Relaxed point defects in Al2GeSe (I-42d)

Each is one defect in a periodic cell, named by the atoms that it adds and removes. Nearby atoms may have rearranged, and its site needn't be the most stable one. Unless it was free, the lattice is the bulk crystal's, which may come from another functional.

Al in place of one Se atom (Al25Ge12Se11, charge -3), relaxed in r2SCAN:
48
Lattice="2.8616 -8.5848 -5.7883 2.8616 8.5848 -5.7883 8.5848 -2.8616 5.7883" pbc="T T T"
Ge 5.759 -2.919 -8.694
Ge 5.642 2.883 -8.686
Al 4.261 -4.169 -7.253
Al 7.088 -1.497 -7.185
Al 4.292 1.421 -7.216
Ge 8.566 -2.914 -5.851
Se 5.682 -5.754 -5.813
Al 5.706 -0.012 -5.829
Se 11.394 -0.041 -5.814
Se 5.714 5.701 -5.79
Ge 14.26 -2.878 -5.738
Ge 8.604 2.86 -5.747
Al 7.232 -4.307 -4.374
Al 9.821 -1.472 -4.371
Al 4.249 -1.417 -4.433
Al 7.154 1.378 -4.417
Al 4.167 4.221 -4.355
Al 4.153 -7.151 -4.297
Al 12.954 -4.321 -4.268
Se 5.747 -8.614 -2.961
Se 11.355 -2.873 -2.962
Ge 8.547 -5.759 -2.923
Se 5.697 -2.937 -2.886
Ge 2.816 -0.076 -2.918
Ge 8.6 0.055 -2.934
Se 5.731 2.885 -2.865
Se 11.43 2.871 -2.899
Al 7.159 -1.331 -1.554
Al 7.105 -7.068 -1.463
Al 9.999 -4.411 -1.499
Al 4.259 1.311 -1.516
Al 9.992 -10.134 -1.44
Al 4.297 -4.459 -1.448
Al 1.392 -1.32 -1.413
Al 10.005 1.324 -1.44
Al 7.155 4.373 -1.443
Ge 5.722 -0.02 -0.082
Ge 11.448 0.004 -0.074
Ge 11.384 -5.731 -0.022
Se 8.595 -2.84 -0.049
Se 8.577 2.845 0.002
Al 10.091 -7.16 1.395
Al 7.085 -4.265 1.4
Al 4.4 -1.423 1.407
Al 10.16 -1.426 1.415
Al 7.023 1.402 1.413
Ge 5.723 -2.872 2.868
Se 8.558 -0.03 2.87

Al in place of one Se atom (Al25Ge12Se11, charge +2, atomic moments summing to 0.4 μB), relaxed in r2SCAN:
48
Lattice="2.8616 -8.5848 -5.7883 2.8616 8.5848 -5.7883 8.5848 -2.8616 5.7883" pbc="T T T"
Ge 5.664 -2.915 -8.845
Al 4.229 1.549 -7.582
Al 7.149 -1.533 -7.526
Al 4.342 -4.168 -7.249
Se 5.765 -5.65 -5.782
Ge 3.004 -2.704 -5.816
Ge 8.447 -2.709 -5.8
Al 5.623 0.057 -5.778
Ge 2.973 2.675 -5.771
Ge 8.472 2.686 -5.751
Se 5.727 5.68 -5.79
Al 12.952 -4.3 -4.47
Al 4.244 -7.123 -4.43
Al 9.931 -1.342 -4.439
Al 4.247 4.218 -4.379
Al 7.26 -4.228 -4.298
Al 4.191 -1.484 -4.03
Al 7.269 1.421 -4.03
Se 11.381 -2.869 -3.07
Se 5.754 -8.552 -2.999
Ge 2.925 -5.66 -3.016
Ge 8.597 -5.676 -2.865
Se 11.451 2.806 -2.894
Ge 8.55 5.73 -2.896
Ge 8.644 -0.121 -2.791
Ge 2.819 0.066 -2.771
Se 5.694 2.897 -2.791
Se 5.736 -2.931 -2.735
Al 10.044 -10.104 -1.516
Al 7.148 -7.06 -1.466
Al 4.259 -4.464 -1.384
Al 10.028 -4.322 -1.441
Al 1.416 -1.421 -1.421
Al 10.064 1.277 -1.414
Al 7.096 4.476 -1.424
Al 7.179 -1.391 -1.337
Al 4.3 1.362 -1.349
Se 8.642 -8.545 -0.062
Se 8.553 2.859 -0.053
Ge 5.763 0.02 0.021
Se 8.543 -2.943 0.09
Al 10.163 -7.065 1.368
Al 4.411 -1.427 1.409
Al 6.954 -4.396 1.507
Al 10.071 -1.487 1.474
Al 7.06 1.465 1.477
Se 8.616 0.035 2.884
Ge 8.609 -2.827 5.737

Al in place of one Se atom (Al25Ge12Se11, charge -2, atomic moments summing to 0.4 μB), relaxed in r2SCAN:
48
Lattice="2.8616 -8.5848 -5.7883 2.8616 8.5848 -5.7883 8.5848 -2.8616 5.7883" pbc="T T T"
Ge 5.694 -2.932 -8.757
Al 4.247 -4.187 -7.263
Al 6.994 -1.451 -7.317
Al 4.389 1.371 -7.331
Ge 8.473 -2.814 -5.85
Se 5.693 -5.743 -5.844
Ge 14.259 -2.869 -5.754
Se 11.393 -0.035 -5.821
Ge 2.961 2.768 -5.838
Se 5.716 5.698 -5.784
Al 5.705 -0.014 -5.662
Al 7.215 -4.292 -4.377
Al 4.21 -1.502 -4.376
Al 9.819 -1.435 -4.37
Al 4.201 4.222 -4.357
Al 4.171 -7.136 -4.35
Al 12.917 -4.325 -4.338
Al 7.209 1.444 -4.346
Se 5.722 -8.588 -2.964
Se 11.357 -2.887 -2.982
Ge 2.83 -5.687 -2.935
Ge 8.552 -5.742 -2.941
Se 5.695 -2.945 -2.861
Ge 2.823 -0.095 -2.896
Ge 8.611 0.048 -2.889
Se 11.436 2.856 -2.885
Se 5.731 2.903 -2.841
Al 9.999 -10.126 -1.457
Al 7.115 -7.051 -1.466
Al 9.991 -4.411 -1.489
Al 7.154 -1.336 -1.52
Al 4.267 1.301 -1.51
Al 4.298 -4.458 -1.427
Al 1.391 -1.333 -1.403
Al 10.067 1.276 -1.418
Al 7.11 4.434 -1.433
Ge 5.719 -0.016 -0.062
Ge 11.373 -5.756 -0.028
Ge 5.758 -5.715 0.043
Se 8.594 -2.849 -0.034
Se 8.564 2.844 -0.035
Al 10.065 -7.167 1.398
Al 7.079 -4.266 1.43
Al 10.166 -1.468 1.427
Al 4.393 -1.421 1.413
Al 7.035 1.41 1.409
Se 8.574 -0.035 2.848
Ge 5.707 -2.86 2.879
